Relaxed surfaces of Nb2V5BeB4Si (P4/mcc)

Miller indices refer to the conventional cell with roughly a = 5.7 Å, c = 17.2 Å. A slab's termination, or an adsorbate's site, needn't be the most stable one. Unless it was free, the lattice is the bulk crystal's, which may come from another functional.

A (001) slab (32 B, 8 Be, 16 Nb, 8 Si and 40 V atoms), relaxed in r2SCAN:
104
Lattice="5.7771 0 0 0 11.5543 0 0 0 31.967" pbc="T T F"
Si 2.893 8.573 7.426
Si 0.012 0.069 7.486
V 1.873 1.159 8.622
V 4.707 1.917 8.622
V 1.066 3.954 8.648
V 1.807 6.763 8.633
V 4.742 7.547 8.635
V 1.061 9.694 8.582
V 3.947 10.45 8.573
V 3.909 4.716 8.656
Be 0.003 0.036 9.886
B 2.271 10.938 9.945
B 3.529 0.643 9.97
B 0.636 2.3 10
V 2.885 2.918 10.038
B 5.151 3.561 10.014
B 2.27 5.127 10.039
Be 5.759 5.726 9.983
B 3.492 6.403 10.012
B 0.645 8.038 9.996
B 5.129 9.234 9.969
V 2.891 8.637 10.05
Nb 1.802 1.003 11.669
Nb 4.778 1.802 11.679
Nb 1.003 3.982 11.712
Nb 3.97 4.772 11.714
Nb 1.795 6.778 11.698
Nb 4.778 7.571 11.693
Nb 0.996 9.762 11.659
Nb 3.983 10.555 11.653
V 2.888 2.887 13.331
V 2.89 8.668 13.319
B 2.277 10.898 13.344
B 3.507 0.656 13.351
B 0.655 2.266 13.366
B 5.119 3.502 13.373
B 2.268 5.122 13.381
B 3.502 6.435 13.373
B 0.658 8.061 13.359
B 5.122 9.286 13.352
Be 5.774 0.005 13.453
Be 0.002 5.773 13.478
V 1.895 0.997 14.801
V 4.774 1.892 14.807
V 0.996 3.878 14.818
V 3.88 4.78 14.823
V 1.894 6.781 14.815
V 4.782 7.676 14.807
V 1.003 9.667 14.799
V 3.883 10.554 14.795
Si 5.776 0.001 15.977
Si 2.886 2.889 15.988
Si 0.001 5.778 15.99
Si 2.891 8.666 15.979
V 4.781 9.655 17.149
V 1.897 10.557 17.144
V 3.884 1.004 17.152
V 0.995 1.898 17.16
V 4.774 3.889 17.168
V 1.894 4.777 17.172
V 3.882 6.774 17.166
V 1.004 7.67 17.16
Be 0.003 5.782 18.514
Be 5.775 11.55 18.489
B 2.275 0.657 18.594
B 5.119 2.284 18.608
V 2.887 2.891 18.648
B 0.655 3.509 18.615
B 3.5 5.121 18.623
B 2.271 6.433 18.616
B 5.122 8.043 18.601
V 2.889 8.664 18.636
B 0.658 9.279 18.594
B 3.509 10.899 18.586
Nb 3.982 1.001 20.269
Nb 0.999 1.794 20.274
Nb 4.781 3.985 20.308
Nb 1.794 4.778 20.314
Nb 3.975 6.78 20.298
Nb 0.999 7.579 20.288
Nb 4.775 9.759 20.255
Nb 1.807 10.55 20.253
V 2.887 2.86 21.917
V 2.892 8.695 21.929
B 3.507 10.904 21.928
B 2.285 0.626 21.955
B 5.132 2.261 21.971
B 0.648 3.457 21.998
B 3.506 5.161 22.022
B 2.248 6.421 21.997
B 5.141 8.077 21.967
B 0.626 9.338 21.953
Be 0.018 11.504 21.984
Be 5.774 5.813 22.081
V 3.97 0.986 23.334
V 1.035 1.77 23.332
V 3.904 6.936 23.345
V 1.07 7.695 23.346
V 4.711 9.731 23.319
V 1.868 10.493 23.311
V 4.716 3.917 23.385
V 1.831 4.673 23.394
Si 2.884 2.796 24.541
Si 5.765 5.846 24.481

A (001) slab (16 B, 4 Be, 8 Nb, 4 Si and 20 V atoms), relaxed in r2SCAN with the first 26 atoms held:
52
Lattice="5.7771 0 0 0 5.7771 0 0 0 30.7926" pbc="T T F"
Nb 1.803 0.997 11.687
Nb 4.78 1.803 11.687
Nb 0.997 3.974 11.687
Nb 3.974 4.78 11.687
V 2.889 2.889 13.33
B 3.505 0.657 13.361
B 0.657 2.272 13.361
B 5.12 3.505 13.361
B 2.272 5.12 13.361
Be 0 0 13.465
V 1.898 0.998 14.809
V 4.779 1.898 14.809
V 0.998 3.879 14.809
V 3.879 4.779 14.809
Si 0 0 15.984
Si 2.889 2.889 15.984
V 3.879 0.998 17.158
V 0.998 1.898 17.158
V 4.779 3.879 17.158
V 1.898 4.779 17.158
Be 0 0 18.502
B 2.272 0.657 18.606
B 5.12 2.272 18.606
V 2.889 2.889 18.637
B 0.657 3.505 18.606
B 3.505 5.12 18.606
Si 2.889 2.889 7.414
Si 0 0 7.478
V 1.84 1.082 8.62
V 4.695 1.84 8.62
V 1.082 3.937 8.62
V 3.937 4.695 8.62
Be 0 0 9.919
B 3.501 0.634 10.001
B 0.634 2.276 10.001
B 5.143 3.501 10.001
B 2.276 5.143 10.001
V 2.889 2.889 10.09
Nb 3.976 1 20.278
Nb 1 1.801 20.278
Nb 4.777 3.976 20.278
Nb 1.801 4.777 20.278
Be 0 0 22.003
B 2.268 0.644 21.972
B 5.133 2.268 21.972
V 2.889 2.889 21.985
B 0.644 3.509 21.972
B 3.509 5.133 21.972
V 3.935 1.036 23.341
V 1.036 1.843 23.341
V 4.741 3.935 23.341
V 1.843 4.741 23.341

A (100) slab (32 B, 8 Be, 16 Nb, 8 Si and 40 V atoms), relaxed in r2SCAN with the first 42 atoms held:
104
Lattice="5.7771 0 0 0 17.187 0 0 0 25.6769" pbc="T T F"
B 0.657 1.675 10.895
B 5.12 6.919 10.895
B 5.12 10.268 10.895
B 0.657 15.512 10.895
V 4.779 3.122 11.269
V 0.998 5.471 11.269
V 0.998 11.716 11.269
V 4.779 14.065 11.269
Nb 4.78 0 11.364
Nb 0.997 8.594 11.364
Nb 1.803 0 12.17
V 1.898 3.122 12.169
V 3.879 5.471 12.169
Nb 3.974 8.594 12.17
V 3.879 11.716 12.169
V 1.898 14.065 12.169
B 3.505 1.675 12.51
B 2.272 6.919 12.51
B 2.272 10.268 12.51
B 3.505 15.512 12.51
Be 0 1.778 13.167
Si 0 4.297 13.167
Be 0 6.815 13.167
Be 0 10.372 13.167
Si 0 12.89 13.167
Be 0 15.409 13.167
B 2.272 1.675 13.824
B 3.505 6.919 13.824
B 3.505 10.268 13.824
B 2.272 15.512 13.824
Nb 3.974 0 14.165
V 3.879 3.122 14.165
V 1.898 5.471 14.165
Nb 1.803 8.594 14.165
V 1.898 11.716 14.165
V 3.879 14.065 14.165
Nb 0.997 0 14.97
Nb 4.78 8.594 14.97
V 0.998 3.122 15.065
V 4.779 5.471 15.065
V 4.779 11.716 15.065
V 0.998 14.065 15.065
Si 0 4.297 7.43
Si 0 12.89 7.43
Be 0.098 1.801 7.639
Be 5.679 6.792 7.639
Be 5.679 10.395 7.639
Be 0.098 15.386 7.639
B 2.18 1.694 8.159
B 3.597 6.9 8.159
B 3.597 10.287 8.159
B 2.18 15.493 8.159
Nb 3.882 0 8.304
Nb 1.895 8.594 8.304
V 3.892 2.992 8.436
V 1.885 5.602 8.436
V 1.885 11.585 8.436
V 3.892 14.195 8.436
Nb 1.008 0 9.14
Nb 4.769 8.594 9.14
V 0.999 3.134 9.324
V 4.778 5.46 9.324
V 4.778 11.727 9.324
V 0.999 14.053 9.324
B 5.111 1.643 9.638
B 0.666 6.95 9.638
B 0.666 10.237 9.638
B 5.111 15.544 9.638
V 2.912 1.618 10.3
Si 2.889 4.297 10.251
V 2.865 6.975 10.3
V 2.865 10.212 10.3
Si 2.889 12.89 10.251
V 2.912 15.569 10.3
B 5.111 1.656 15.457
B 0.666 6.938 15.457
B 0.666 10.249 15.457
B 5.111 15.531 15.457
V 2.878 1.617 16.025
V 2.9 6.976 16.025
V 2.9 10.211 16.025
V 2.878 15.57 16.025
Si 2.889 4.297 16.107
Si 2.889 12.89 16.107
B 0.668 1.621 16.637
B 5.109 6.972 16.637
B 5.109 10.215 16.637
B 0.668 15.566 16.637
V 4.81 3.066 17.088
V 0.967 5.527 17.088
V 0.967 11.66 17.088
V 4.81 14.121 17.088
Nb 4.777 0 17.249
Nb 1 8.594 17.249
V 1.771 2.994 17.833
V 4.006 5.6 17.833
V 4.006 11.587 17.833
V 1.771 14.193 17.833
Nb 1.916 0 17.971
Nb 3.861 8.594 17.971
B 3.449 1.724 18.156
B 2.328 6.869 18.156
B 2.328 10.318 18.156
B 3.449 15.463 18.156

A (103) slab (48 B, 12 Be, 24 Nb, 12 Si and 60 V atoms), relaxed in r2SCAN:
156
Lattice="5.7771 0 0 0 24.4084 0 0 0 26.2198" pbc="T T F"
B 3.52 7.28 7.513
B 0.699 19.484 7.531
V 3.998 5.137 7.685
V 1.155 17.356 7.707
Si 2.95 2.95 7.815
Nb 4.733 9.286 7.815
B 5.072 11.639 7.752
Si 0.044 15.157 7.781
Nb 1.789 21.55 7.76
Be 5.768 6.736 7.946
V 2.892 18.986 7.876
B 2.14 23.852 7.888
V 1.181 1.31 7.994
V 4.023 13.498 7.951
V 1.028 4.498 8.216
B 2.243 6.371 8.232
V 2.898 11.206 8.165
V 3.943 16.773 8.214
B 5.151 18.602 8.158
Nb 4.782 20.972 8.321
Nb 1.813 8.742 8.36
B 0.669 10.807 8.363
Be 0.109 23.424 8.441
V 3.733 0.727 8.615
B 3.475 22.966 8.625
V 0.797 12.947 8.656
V 4.765 3.055 9.544
B 5.168 5.245 9.484
V 1.868 15.306 9.533
B 2.341 17.487 9.489
Nb 3.97 7.304 9.791
B 3.506 9.649 9.755
B 0.646 21.838 9.783
V 2.899 4.788 9.874
V 4.762 11.517 9.919
Be 5.767 16.9 9.915
Nb 1.018 19.437 9.871
Si 5.738 0.836 10.005
Si 2.842 13.08 9.999
V 1.902 23.734 10.015
V 1.894 2.343 10.111
V 4.787 14.567 10.087
V 2.876 21.345 10.199
B 0.664 4.321 10.331
Nb 1.027 6.727 10.317
Be 5.74 9.211 10.321
B 3.547 16.518 10.36
Nb 3.999 18.871 10.403
V 1.847 10.897 10.485
V 4.756 23.098 10.57
B 2.253 8.723 10.672
B 5.121 20.951 10.658
B 3.488 3.177 11.433
B 0.648 15.385 11.447
V 3.874 0.982 11.597
V 0.978 13.208 11.566
Be 0.01 2.649 11.836
B 5.13 7.569 11.833
Nb 1.829 17.451 11.816
B 2.292 19.801 11.839
Nb 4.788 5.166 11.861
V 3.853 9.507 11.948
V 2.882 14.935 11.91
V 0.996 21.683 11.965
Si 5.769 11.02 12.075
Si 2.891 23.215 12.127
V 0.988 0.359 12.23
V 2.892 7.109 12.248
V 3.864 12.561 12.182
B 5.11 14.487 12.302
B 2.261 2.248 12.363
Nb 1.818 4.616 12.404
Nb 4.783 16.874 12.375
Be 0.015 19.383 12.384
V 0.993 8.85 12.589
V 3.902 21.054 12.605
B 0.661 6.689 12.707
B 3.527 18.867 12.757
B 5.116 1.107 13.513
B 2.25 13.337 13.463
V 1.875 11.15 13.614
V 4.784 23.355 13.63
Nb 3.96 3.179 13.816
Be 5.763 12.821 13.836
Nb 0.994 15.33 13.845
B 3.516 5.548 13.857
B 0.667 17.717 13.918
V 2.885 0.687 13.972
V 4.789 7.437 13.989
V 1.913 19.644 14.038
Si 2.886 8.989 14.092
Si 0.008 21.184 14.145
V 4.781 10.521 14.255
V 2.895 17.27 14.31
V 1.924 22.698 14.272
B 0.647 0.227 14.387
Nb 0.989 2.63 14.359
Be 5.768 5.147 14.384
B 3.485 12.403 14.38
Nb 3.948 14.753 14.403
V 1.903 6.814 14.623
V 4.799 18.996 14.654
B 2.289 4.619 14.787
B 5.129 16.82 14.773
B 3.524 23.482 15.548
B 0.656 11.254 15.562
V 1.021 9.107 15.65
V 3.93 21.307 15.734
Nb 1.778 13.333 15.817
Nb 4.75 1.068 15.903
B 5.113 3.475 15.888
B 2.23 15.687 15.86
Be 0.037 22.994 15.899
V 2.901 10.859 16.021
V 3.883 5.453 16.109
V 0.99 17.637 16.133
Si 0.039 6.96 16.215
V 3.876 8.47 16.205
Si 2.935 19.125 16.22
V 2.878 3.008 16.346
Nb 4.759 12.767 16.349
Be 0.011 15.304 16.305
V 1.015 20.687 16.3
Nb 1.808 0.492 16.429
B 5.131 10.367 16.437
B 2.271 22.555 16.465
B 0.61 2.551 16.736
V 1.012 4.741 16.676
B 3.436 14.717 16.73
V 3.909 16.898 16.687
V 2.044 7.069 17.605
B 2.302 9.239 17.595
V 4.98 19.257 17.563
Be 5.669 8.78 17.779
Nb 0.995 11.233 17.898
B 5.108 21.397 17.857
Nb 3.964 23.462 17.86
B 3.535 1.425 17.988
V 4.749 3.298 18.004
V 1.834 15.431 18.005
B 0.626 13.602 18.062
V 2.879 20.998 18.055
V 4.596 6.486 18.226
Be 0.009 1.059 18.274
B 3.638 8.352 18.332
V 2.885 13.218 18.344
V 1.754 18.706 18.269
Si 2.827 4.846 18.405
Si 5.733 17.048 18.439
Nb 1.044 22.919 18.404
V 1.78 2.659 18.534
Nb 3.988 10.654 18.46
V 4.622 14.848 18.513
B 0.705 20.566 18.468
B 2.257 0.516 18.706
B 5.078 12.72 18.689

A (112) slab (48 B, 12 Be, 24 Nb, 12 Si and 60 V atoms), relaxed in r2SCAN:
156
Lattice="8.1701 0 0 0 19.0301 0 0 0 25.2238" pbc="T T F"
B 6.148 3.91 7.539
B 6.107 13.425 7.539
V 7.554 2.439 7.71
V 4.683 2.469 7.711
Nb 2 5.826 7.679
V 4.701 11.954 7.71
V 7.572 11.984 7.711
Nb 2.085 15.341 7.679
V 0.048 7.564 7.843
V 4.037 17.079 7.843
Be 3.92 7.504 8.126
V 6.155 9.04 8.127
Be 0.165 17.019 8.126
V 6.1 18.555 8.127
B 1.124 3.61 8.215
B 2.864 3.653 8.248
B 2.961 13.125 8.215
B 1.221 13.169 8.248
Si 0.13 0.311 8.626
Si 3.955 9.826 8.626
Si 3.975 0.422 8.777
Nb 4.637 5.151 8.796
B 6.125 6.992 8.801
Si 0.11 9.937 8.777
Nb 7.619 14.666 8.796
B 6.13 16.507 8.801
Nb 7.585 5.132 8.882
Nb 4.67 14.647 8.882
V 1.993 1.795 9.016
V 2.092 11.31 9.016
B 6.148 3.203 9.127
B 6.107 12.718 9.127
V 2 8.561 9.224
V 2.085 18.076 9.224
B 1.113 6.639 9.645
B 2.972 16.154 9.645
B 2.933 6.619 9.668
B 1.152 16.134 9.668
V 6.166 1.065 9.937
V 6.089 10.58 9.937
Be 8.096 2.735 10.076
V 4.082 2.786 10.051
V 0.003 12.301 10.051
Be 4.159 12.25 10.076
V 7.518 8.003 10.191
V 4.738 17.518 10.191
Nb 1.971 4.512 10.299
V 4.737 7.979 10.26
Nb 2.114 14.028 10.299
V 7.518 17.494 10.26
B 6.1 6.26 10.455
B 6.155 15.775 10.455
B 2.071 2.273 11.125
B 2.014 11.788 11.125
V 0.629 0.57 11.212
V 3.456 10.085 11.212
V 3.469 0.562 11.277
Nb 6.172 4.046 11.296
V 0.616 10.077 11.277
Nb 6.083 13.561 11.296
Be 8.111 5.879 11.448
Be 4.144 15.394 11.448
V 4.083 5.734 11.47
V 0.002 15.249 11.47
V 2.02 7.307 11.551
V 2.066 16.822 11.551
B 5.242 1.871 11.827
B 7.013 11.386 11.827
B 7.042 1.855 11.889
B 5.213 11.37 11.889
B 2.101 5.276 12.543
V 6.106 9.474 12.529
B 1.984 14.791 12.543
V 6.149 18.989 12.529
Nb 0.558 3.413 12.569
Si 4.061 8.134 12.612
Si 8.145 8.134 12.612
Nb 3.527 12.928 12.569
Si 0.024 17.649 12.612
Si 4.11 17.649 12.612
B 1.984 1.478 12.681
Nb 3.527 3.34 12.655
V 6.106 6.794 12.695
B 2.101 10.993 12.681
Nb 0.558 12.855 12.655
V 6.149 16.309 12.695
B 5.213 4.898 13.335
B 7.042 14.413 13.335
B 7.013 4.883 13.397
B 5.242 14.398 13.397
V 2.02 8.961 13.673
V 2.066 18.477 13.673
Be 4.144 0.874 13.776
V 0.002 1.019 13.754
Be 8.111 10.389 13.776
V 4.083 10.534 13.754
Nb 6.083 2.707 13.928
V 0.616 6.191 13.946
Nb 6.172 12.222 13.928
V 3.469 15.707 13.946
V 3.456 6.184 14.012
V 0.629 15.699 14.012
B 2.014 4.481 14.099
B 2.071 13.996 14.099
B 6.155 0.493 14.769
B 6.1 10.008 14.769
Nb 2.114 2.241 14.925
Nb 1.971 11.756 14.925
V 4.737 8.289 14.964
V 7.518 8.266 15.033
V 4.738 17.781 15.033
V 7.518 17.804 14.964
Be 4.159 4.018 15.148
Be 8.096 13.533 15.148
V 0.003 3.967 15.173
V 4.082 13.482 15.173
V 6.089 5.688 15.287
V 6.166 15.203 15.287
B 1.152 0.134 15.556
B 2.972 0.114 15.579
B 1.113 9.629 15.579
B 2.933 9.649 15.556
V 2 7.707 16
V 2.085 17.222 16
B 6.107 3.55 16.097
B 6.148 13.065 16.097
V 2.092 4.958 16.208
V 1.993 14.473 16.208
Nb 4.67 1.621 16.342
Nb 7.585 11.136 16.342
Nb 7.619 1.603 16.428
Si 0.11 6.332 16.447
B 6.125 9.277 16.423
Nb 4.637 11.118 16.428
Si 3.975 15.847 16.447
B 6.13 18.792 16.423
Si 3.955 6.442 16.598
Si 0.13 15.957 16.598
B 1.221 3.1 16.976
B 2.961 3.144 17.008
B 2.864 12.615 16.976
B 1.124 12.659 17.008
V 6.155 7.229 17.097
Be 3.92 8.764 17.098
V 6.1 16.744 17.097
Be 0.165 18.279 17.098
V 0.048 8.704 17.381
V 4.037 18.219 17.381
Nb 2.085 0.927 17.545
V 4.701 4.314 17.514
V 7.572 4.284 17.513
Nb 2 10.442 17.545
V 4.683 13.799 17.513
V 7.554 13.829 17.514
B 6.107 2.844 17.685
B 6.148 12.359 17.685

A (102) slab (48 B, 12 Be, 24 Nb, 12 Si and 60 V atoms), relaxed in r2SCAN with the first 60 atoms held:
156
Lattice="5.7771 0 0 0 20.7098 0 0 0 28.9415" pbc="T T F"
B 3.505 2.152 11.963
B 2.272 12.507 11.963
V 4.779 0.259 12.184
V 0.998 10.613 12.184
Si 2.889 9.086 12.351
Si 2.889 19.441 12.351
V 0.998 7.559 12.518
V 4.779 17.914 12.518
B 2.272 5.665 12.74
B 3.505 16.02 12.74
Nb 1.803 3.352 13.179
Nb 3.974 13.707 13.179
B 0.657 1.251 13.303
Be 0 5.384 13.344
V 3.879 7.056 13.265
B 5.12 11.606 13.303
Be 0 15.739 13.344
V 1.898 17.411 13.265
V 2.889 0.933 13.832
Nb 4.78 2.903 13.848
B 3.505 4.932 13.831
V 4.779 9.508 13.829
V 2.889 11.288 13.832
Nb 0.997 13.257 13.848
B 2.272 15.287 13.831
V 0.998 19.863 13.829
B 5.12 0.563 14.326
B 0.657 10.918 14.326
V 1.898 9.006 14.576
V 3.879 19.361 14.576
Si 0 7.474 14.749
Si 0 17.829 14.749
V 1.898 5.943 14.921
V 3.879 16.298 14.921
B 0.657 4.031 15.171
B 5.12 14.386 15.171
Nb 0.997 1.692 15.649
Nb 4.78 12.046 15.649
V 2.889 3.661 15.665
V 4.779 5.441 15.668
B 3.505 10.017 15.666
V 2.889 14.016 15.665
V 0.998 15.796 15.668
B 2.272 20.372 15.666
B 5.12 3.343 16.195
V 3.879 7.893 16.232
Be 0 9.565 16.154
B 0.657 13.698 16.195
V 1.898 18.247 16.232
Be 0 19.92 16.154
Nb 3.974 1.242 16.318
Nb 1.803 11.597 16.318
B 2.272 9.284 16.757
B 3.505 19.639 16.757
V 0.998 7.39 16.979
V 4.779 17.745 16.979
Si 2.889 5.863 17.146
Si 2.889 16.218 17.146
V 0.998 4.335 17.313
V 4.779 14.69 17.313
Si 2.791 2.037 7.456
Si 2.986 12.392 7.456
V 4.828 3.372 7.552
V 0.949 13.727 7.552
V 4.601 0.419 7.83
V 1.176 10.773 7.83
B 2.162 8.907 8.078
B 3.615 19.262 8.078
Nb 1.786 6.628 8.381
Nb 3.991 16.983 8.381
V 3.756 10.303 8.546
V 2.022 20.658 8.546
B 0.63 4.488 8.584
B 5.147 14.843 8.584
Be 0.074 8.573 8.706
Be 5.703 18.928 8.706
V 2.877 4.118 8.941
V 2.9 14.472 8.941
Nb 4.761 6.118 9.039
B 3.492 8.165 8.971
Nb 1.016 16.473 9.039
B 2.285 18.52 8.971
V 0.994 2.377 9.117
V 4.783 12.732 9.117
B 5.091 3.801 9.578
B 0.686 14.156 9.578
V 3.882 1.822 9.74
V 1.895 12.176 9.74
Si 0.027 0.288 9.916
Si 5.751 10.643 9.916
V 1.907 9.176 10.184
V 3.87 19.531 10.184
B 0.64 7.266 10.33
B 5.137 17.621 10.33
V 2.868 6.872 10.834
V 2.909 17.227 10.834
B 2.304 2.895 10.866
Nb 1.001 4.923 10.85
V 4.756 8.656 10.877
B 3.473 13.25 10.866
Nb 4.776 15.278 10.85
V 1.021 19.01 10.877
V 1.895 0.762 11.434
Be 5.736 2.439 11.385
B 5.116 6.564 11.367
V 3.882 11.117 11.434
Be 0.041 12.794 11.385
B 0.661 16.918 11.367
Nb 3.964 4.481 11.528
Nb 1.813 14.836 11.528
B 2.24 2.447 17.522
B 3.537 12.802 17.522
Nb 1.797 0.128 17.983
Be 0.035 2.168 18.017
Nb 3.98 10.483 17.983
Be 5.742 12.522 18.017
V 3.897 3.813 18.097
B 5.12 8.385 18.108
V 1.88 14.167 18.097
B 0.657 18.74 18.108
B 3.438 1.677 18.589
V 2.894 8.091 18.644
Nb 1.004 10.05 18.613
B 2.339 12.032 18.589
V 2.883 18.446 18.644
Nb 4.774 20.405 18.613
V 4.792 6.278 18.685
V 0.985 16.633 18.685
B 0.657 7.733 19.131
B 5.12 18.088 19.131
V 1.922 5.779 19.345
V 3.855 16.134 19.345
V 1.863 2.7 19.667
V 3.914 13.055 19.667
Si 0.002 4.299 19.755
Si 5.775 14.654 19.755
B 0.679 0.831 20.127
B 5.098 11.186 20.127
V 4.735 2.168 20.253
V 1.042 12.523 20.253
Nb 4.788 8.847 20.403
Nb 0.989 19.202 20.403
V 2.928 0.573 20.503
V 2.849 10.928 20.503
B 3.588 6.81 20.579
B 2.189 17.165 20.579
V 3.367 4.518 20.67
V 2.41 14.873 20.67
Be 0.146 6.538 20.823
Be 5.631 16.892 20.823
B 5.103 0.127 20.915
B 0.674 10.482 20.915
Nb 1.825 8.404 21.062
Nb 3.952 18.759 21.062
B 2.173 6.234 21.379
B 3.604 16.589 21.379

A (110) slab (48 B, 12 Be, 24 Nb, 12 Si and 60 V atoms), relaxed in r2SCAN with the first 52 atoms held:
156
Lattice="8.1701 0 0 0 17.187 0 0 0 26.5299" pbc="T T F"
Nb 6.19 0 11.542
V 6.123 3.122 11.475
V 2.047 5.471 11.475
Nb 1.98 8.594 11.542
V 2.047 11.716 11.475
V 6.123 14.065 11.475
V 4.085 1.643 12.112
Be 0 1.778 12.112
Si 0 4.297 12.112
Si 4.085 4.297 12.112
Be 0 6.815 12.112
V 4.085 6.95 12.112
V 4.085 10.237 12.112
Be 0 10.372 12.112
Si 0 12.89 12.112
Si 4.085 12.89 12.112
Be 0 15.409 12.112
V 4.085 15.544 12.112
Nb 1.98 0 12.681
V 2.047 3.122 12.748
V 6.123 5.471 12.748
Nb 6.19 8.594 12.681
V 6.123 11.716 12.748
V 2.047 14.065 12.748
B 6.099 1.675 13.253
B 2.071 6.919 13.253
B 2.071 10.268 13.253
B 6.099 15.512 13.253
Nb 7.6 0 14.092
B 2.943 1.675 14.125
V 4.722 3.122 14.149
V 3.449 5.471 14.149
B 5.227 6.919 14.125
Nb 0.57 8.594 14.092
B 5.227 10.268 14.125
V 3.449 11.716 14.149
V 4.722 14.065 14.149
B 2.943 15.512 14.125
Nb 4.655 0 14.216
B 1.142 1.675 14.183
V 7.534 3.122 14.159
V 0.637 5.471 14.159
B 7.028 6.919 14.183
Nb 3.515 8.594 14.216
B 7.028 10.268 14.183
V 0.637 11.716 14.159
V 7.534 14.065 14.159
B 1.142 15.512 14.183
B 6.156 1.675 15.055
B 2.014 6.919 15.055
B 2.014 10.268 15.055
B 6.156 15.512 15.055
Nb 2.12 0 7.52
Nb 6.05 8.594 7.52
V 2.048 2.965 7.587
V 6.122 5.629 7.587
V 6.122 11.558 7.587
V 2.048 14.223 7.587
Si 0 4.297 7.754
Si 0 12.89 7.754
Si 4.085 4.297 7.894
Si 4.085 12.89 7.894
V 0.097 1.665 7.984
V 8.073 6.929 7.984
V 8.073 10.258 7.984
V 0.097 15.522 7.984
Be 4.087 1.748 8.301
Be 4.083 6.845 8.301
Be 4.083 10.342 8.301
Be 4.087 15.439 8.301
Nb 6.104 0 8.562
Nb 2.067 8.594 8.562
V 6.141 3.323 8.813
V 2.029 5.27 8.813
V 2.029 11.917 8.813
V 6.141 13.864 8.813
B 2.034 1.611 9.224
B 6.136 6.982 9.224
B 6.136 10.205 9.224
B 2.034 15.576 9.224
B 7.005 1.665 9.945
B 1.166 6.928 9.945
B 1.166 10.259 9.945
B 7.005 15.522 9.945
B 5.215 1.666 10.032
V 0.62 3.142 10.006
V 7.55 5.452 10.006
B 2.955 6.927 10.032
B 2.955 10.26 10.032
V 7.55 11.735 10.006
V 0.62 14.045 10.006
B 5.215 15.521 10.032
Nb 0.537 0 10.121
Nb 3.515 0 10.09
V 3.423 3.149 10.084
V 4.747 5.445 10.084
Nb 4.655 8.594 10.09
Nb 7.633 8.594 10.121
V 4.747 11.742 10.084
V 3.423 14.038 10.084
B 2.04 1.683 11.003
B 6.13 6.91 11.003
B 6.13 10.277 11.003
B 2.04 15.504 11.003
Nb 2.118 0 15.617
V 2.056 3.112 15.561
V 6.114 5.481 15.561
Nb 6.052 8.594 15.617
V 6.114 11.706 15.561
V 2.056 14.075 15.561
V 0.008 1.625 16.185
Be 4.099 1.725 16.176
Si 0 4.297 16.239
Si 4.085 4.297 16.227
Be 4.071 6.869 16.176
V 8.162 6.968 16.185
V 8.162 10.219 16.185
Be 4.071 10.318 16.176
Si 0 12.89 16.239
Si 4.085 12.89 16.227
Be 4.099 15.462 16.176
V 0.008 15.562 16.185
Nb 6.073 0 16.866
V 6.12 3.107 16.867
V 2.05 5.487 16.867
Nb 2.097 8.594 16.866
V 2.05 11.7 16.867
V 6.12 14.08 16.867
B 2.044 1.633 17.254
B 6.126 6.961 17.254
B 6.126 10.226 17.254
B 2.044 15.554 17.254
B 5.172 1.718 18.149
B 2.998 6.876 18.149
B 2.998 10.311 18.149
B 5.172 15.469 18.149
B 6.989 1.669 18.162
V 0.556 2.93 18.189
V 3.472 2.972 18.174
V 4.698 5.621 18.174
V 7.614 5.664 18.189
B 1.181 6.925 18.162
B 1.181 10.262 18.162
V 7.614 11.523 18.189
V 4.698 11.566 18.174
V 3.472 14.215 18.174
V 0.556 14.257 18.189
B 6.989 15.518 18.162
Nb 3.513 0 18.277
Nb 4.658 8.594 18.277
Nb 0.553 0 18.381
Nb 7.617 8.594 18.381
B 2.066 1.684 18.982
B 6.104 6.91 18.982
B 6.104 10.277 18.982
B 2.066 15.504 18.982
